Relaxed crystal structures

Li2CdTiO4 (I-42m), relaxed in r2SCANh:
{"group": "I-42m", "cell": {"a": 4.817, "c": 8.11}, "sites": [["Li", "4d", 0, 0.5, 0.25], ["Cd", "2a", 0, 0, 0], ["Ti", "2b", 0, 0, 0.5], ["O", "8i", 0.2181, 0.2181, 0.3711]]}

Li2CdGeO4 (I-42m), relaxed in r2SCANh:
{"group": "I-42m", "cell": {"a": 4.767, "c": 7.949}, "sites": [["Li", "4d", 0, 0.5, 0.25], ["Cd", "2a", 0, 0, 0], ["Ge", "2b", 0, 0, 0.5], ["O", "8i", 0.2116, 0.2116, 0.3712]]}

Na2CdGeO4 (I-42m), relaxed in r2SCANh:
{"group": "I-42m", "cell": {"a": 4.726, "c": 10.203}, "sites": [["Na", "4d", 0, 0.5, 0.25], ["Cd", "2a", 0, 0, 0], ["Ge", "2b", 0, 0, 0.5], ["O", "8i", 0.2112, 0.2112, 0.3968]]}

K2CdGeO4 (I-4), relaxed in r2SCANh:
{"group": "I-4", "cell": {"a": 5.91, "c": 7.549}, "sites": [["K", "2b", 0, 0, 0.5], ["K", "2d", 0, 0.5, 0.75], ["Cd", "2c", 0, 0.5, 0.25], ["Ge", "2a", 0, 0, 0], ["O", "8g", 0.1464, 0.2055, 0.1235]]}

K2HgGeO4 (I-4), relaxed in r2SCANh:
{"group": "I-4", "cell": {"a": 6.049, "c": 7.265}, "sites": [["K", "2b", 0, 0, 0.5], ["K", "2d", 0, 0.5, 0.75], ["Hg", "2c", 0, 0.5, 0.25], ["Ge", "2a", 0, 0, 0], ["O", "8g", 0.1485, 0.1951, 0.1304]]}

K2HgSiO4 (I-4), relaxed in r2SCANh:
{"group": "I-4", "cell": {"a": 5.933, "c": 7.183}, "sites": [["K", "2b", 0, 0, 0.5], ["K", "2d", 0, 0.5, 0.75], ["Hg", "2c", 0, 0.5, 0.25], ["Si", "2a", 0, 0, 0], ["O", "8g", 0.1372, 0.1863, 0.1247]]}

Rb2HgGeO4 (I-4), relaxed in r2SCANh:
{"group": "I-4", "cell": {"a": 6.173, "c": 7.52}, "sites": [["Rb", "2b", 0, 0, 0.5], ["Rb", "2d", 0, 0.5, 0.75], ["Hg", "2c", 0, 0.5, 0.25], ["Ge", "2a", 0, 0, 0], ["O", "8g", 0.1334, 0.2, 0.1261]]}

Cs2HgGeO4 (I-4), relaxed in r2SCANh:
{"group": "I-4", "cell": {"a": 6.305, "c": 7.901}, "sites": [["Cs", "2b", 0, 0, 0.5], ["Cs", "2d", 0, 0.5, 0.75], ["Hg", "2c", 0, 0.5, 0.25], ["Ge", "2a", 0, 0, 0], ["O", "8g", 0.1143, 0.205, 0.1213]]}

Li2CuPO4 (I-42m), relaxed in r2SCANh:
{"group": "I-42m", "cell": {"a": 4.418, "c": 8.15}, "sites": [["Li", "4d", 0, 0.5, 0.25], ["Cu", "2a", 0, 0, 0], ["P", "2b", 0, 0, 0.5], ["O", "8i", 0.1989, 0.1989, 0.388]]}

LiCd2AlO4 (I-4), relaxed in r2SCANh:
{"group": "I-4", "cell": {"a": 4.738, "c": 9.034}, "sites": [["Cd", "2b", 0, 0, 0.5], ["Cd", "2d", 0, 0.5, 0.75], ["Li", "2c", 0, 0.5, 0.25], ["Al", "2a", 0, 0, 0], ["O", "8g", 0.1945, 0.2305, 0.1157]]}

Cs2HgGeO4 (C2), relaxed in r2SCANh:
{"group": "C2", "cell": {"a": 8.611, "b": 7.93, "c": 6.183, "beta": 131.55}, "sites": [["Cs", "2a", 0, 0, 0], ["Cs", "2b", 0, 0.7626, 0.5], ["Hg", "2a", 0, 0.4639, 0], ["Ge", "2b", 0, 0.2802, 0.5], ["O", "4c", 0.1118, 0.4237, 0.408], ["O", "4c", 0.2024, 0.1723, 0.8088]]}

LuCu2ScO4 (P-3m1), relaxed in r2SCANh:
{"group": "P-3m1", "cell": {"a": 3.321, "c": 11.367}, "sites": [["Sc", "1a", 0, 0, 0], ["Lu", "1b", 0, 0, 0.5], ["Cu", "2d", "1/3", "2/3", 0.2449], ["O", "2d", "1/3", "2/3", 0.0853], ["O", "2d", "1/3", "2/3", 0.405]]}

Cu2MgZrO4 (C2/m), relaxed in r2SCANh:
{"group": "C2/m", "cell": {"a": 11.547, "b": 3.228, "c": 5.472, "beta": 99.67}, "sites": [["Zr", "2a", 0, 0, 0], ["Mg", "2d", 0, 0.5, 0.5], ["Cu", "4i", 0.247, 0, 0.7527], ["O", "4i", 0.0876, 0, 0.6995], ["O", "4i", 0.5917, 0, 0.1942]]}

Cu2MgZrO4 (P2/m), relaxed in r2SCANh:
{"group": "P2/m", "cell": {"a": 5.455, "b": 3.236, "c": 5.976, "beta": 107.62}, "sites": [["Mg", "1a", 0, 0, 0], ["Zr", "1e", 0.5, 0.5, 0], ["Cu", "1f", 0, 0.5, 0.5], ["Cu", "1g", 0.5, 0, 0.5], ["O", "2m", 0.396, 0, 0.1802], ["O", "2n", 0.8896, 0.5, 0.1791]]}

Cu2MgZrO4 (P-3m1), relaxed in r2SCANh:
{"group": "P-3m1", "cell": {"a": 3.301, "c": 11.024}, "sites": [["Zr", "1a", 0, 0, 0], ["Mg", "1b", 0, 0, 0.5], ["Cu", "2d", "1/3", "2/3", 0.2528], ["O", "2d", "1/3", "2/3", 0.083], ["O", "2d", "1/3", "2/3", 0.4092]]}

Cu2MgZrO4 (I-4m2), relaxed in r2SCANh:
{"group": "I-4m2", "cell": {"a": 4.169, "c": 10.032}, "sites": [["Zr", "2a", 0, 0, 0], ["Mg", "2c", 0, 0.5, 0.25], ["Cu", "2b", 0, 0, 0.5], ["Cu", "2d", 0, 0.5, 0.75], ["O", "4e", 0, 0, 0.2103], ["O", "4f", 0, 0.5, 0.0398]]}
